Relaxed point defects in Ni8Pt (I4/mmm)

Each is one defect in a periodic cell, named by the atoms that it adds and removes. Nearby atoms may have rearranged, and its site needn't be the most stable one. Unless it was free, the lattice is the bulk crystal's, which may come from another functional.

One interstitial H atom (HNi16Pt2, net moment 12.5 μB), relaxed in r2SCAN with the lattice free:
19
Lattice="3.7689 -3.7676 1.777 3.7689 3.7676 1.777 -0.0037 0 7.1159" pbc="T T T"
Pt 0.001 -0.001 0.002
Ni 1.319 -1.274 1.787
Ni 2.489 -2.484 3.573
Ni 5.052 -2.484 3.562
Pt 0.002 -0.001 3.578
Ni 2.534 -0.03 3.574
Ni 5.007 -0.03 3.561
H 3.77 1.237 3.567
Ni 1.298 -1.299 5.349
Ni 6.222 -1.274 5.348
Ni 3.768 -1.233 5.358
Ni 3.772 1.212 5.386
Ni 1.288 1.289 5.353
Ni 2.481 -2.479 7.12
Ni 2.542 -0.012 7.121
Ni 4.995 -0.012 7.129
Ni 2.471 2.469 7.124
Ni 3.769 -1.233 8.892
Ni 3.765 1.212 8.865
